Relaxed point defects in Cu2CdGeSeS3 (Cm)

Each is one defect in a periodic cell, named by the atoms that it adds and removes. Nearby atoms may have rearranged, and its site needn't be the most stable one. Unless it was free, the lattice is the bulk crystal's, which may come from another functional.

One interstitial Cu atom (Cd6Cu13Ge6S18Se6, charge -1), relaxed in r2SCAN:
49
Lattice="3.8793 -7.861 -5.3175 3.9934 -7.861 5.3078 -7.8726 -7.861 0.0097" pbc="T T T"
S -2.074 -13.509 -4.227
S 1.816 -9.677 -4.197
Cd -1.981 -15.682 -3.023
Ge -2.072 -11.771 -2.788
Cd 2.069 -11.785 -2.773
Ge 1.83 -7.921 -2.763
Ge -2.163 -18.199 -1.658
Se -0.18 -19.876 -1.355
S 0.084 -15.768 -1.406
Se -0.192 -11.827 -1.352
S 0.035 -7.956 -1.415
Se 3.73 -7.901 -1.372
Se 3.715 -15.721 -1.277
S -3.79 -11.826 -1.332
Se -4.136 -7.839 -1.288
Se -0.271 -3.986 -1.303
S 3.96 -11.85 -1.175
Cu -0.1 -17.724 -0.111
Cu -0.079 -13.926 -0.089
Cu -0.071 -9.78 -0.067
Cu -0.104 -6.095 -0.107
Cu -0.113 -1.903 -0.078
Cu -0.056 -21.855 0.045
Cu 3.858 -17.814 -0.045
Cu -3.971 -13.708 -0.021
Cu -3.963 -9.958 -0.031
Cu -3.93 -5.797 0.003
Cu 3.889 -13.72 0.088
Cu 3.8 -9.939 0.115
S 1.869 -5.882 0.933
S -5.992 -9.988 0.957
S 1.866 -17.878 1.094
S -2.014 -13.968 1.117
S 1.837 -13.58 1.117
S -2.022 -9.635 1.127
S 5.849 -13.985 1.177
S 1.816 -9.991 1.199
S -1.997 -6.083 1.152
S -2.045 -17.534 1.279
Cu -5.389 -11.91 1.947
Cd 1.966 -15.733 2.449
Cd -1.92 -11.786 2.499
Ge 1.877 -11.806 2.525
Ge -2.005 -7.862 2.547
Cd 1.982 -7.761 2.477
Ge -2.029 -15.696 2.585
Cd 5.939 -11.859 2.612
S -3.815 -15.755 3.948
S 0.14 -11.816 3.968

One interstitial Cu atom (Cd6Cu13Ge6S18Se6, atomic moments summing to 0.8 μB), loosely relaxed in r2SCAN:
49
Lattice="3.8793 -7.861 -5.3175 3.9934 -7.861 5.3078 -7.8726 -7.861 0.0097" pbc="T T T"
S -2.038 -13.56 -4.164
S 1.903 -9.546 -4.188
Cd -1.956 -15.7 -2.754
Cd 1.856 -11.652 -2.85
Ge 1.879 -7.796 -2.766
Cu 3.71 -13.728 -2.705
Ge -2.047 -11.804 -2.741
S -3.819 -11.826 -1.354
S 4.09 -11.718 -1.396
Se 3.796 -15.754 -1.259
Se -0.192 -11.807 -1.267
Se -4.105 -7.822 -1.264
S 0.146 -7.844 -1.327
Se 3.728 -7.844 -1.286
Se -0.19 -3.87 -1.266
Se -0.169 -19.645 -1.233
S -0.01 -15.752 -1.199
Cu 3.951 -13.622 -0.083
Cu -3.905 -9.942 -0.078
Cu -3.982 -5.707 -0.051
Cu 0.006 -21.741 0.01
Cu 0.008 -17.612 0.031
Cu 0 -13.869 0.009
Cu -3.894 -13.668 -0.004
Cu 3.945 -9.863 0.043
Cu 0.01 -9.714 -0.009
Cu 0.061 -5.977 -0.023
Cu 0.028 -1.821 0.037
Cu 3.942 -17.872 0.052
S 5.891 -13.884 1.148
S 1.964 -13.55 1.128
S -5.871 -9.975 1.126
S 1.956 -10.016 1.117
S -1.976 -9.799 1.058
S -1.972 -5.906 1.058
S 1.962 -17.874 1.182
S -1.99 -17.496 1.194
S -1.987 -13.948 1.179
S 1.982 -5.684 1.198
Cd 2.045 -15.695 2.526
Cd -1.923 -11.805 2.521
Ge 1.959 -11.78 2.541
Ge -2.138 -7.925 2.511
Cd -1.924 -19.63 2.55
Ge -1.974 -15.712 2.575
Ge -5.845 -11.703 2.563
Cd 2.085 -7.94 2.571
S 0.182 -11.745 3.929
S -3.717 -15.709 4.004
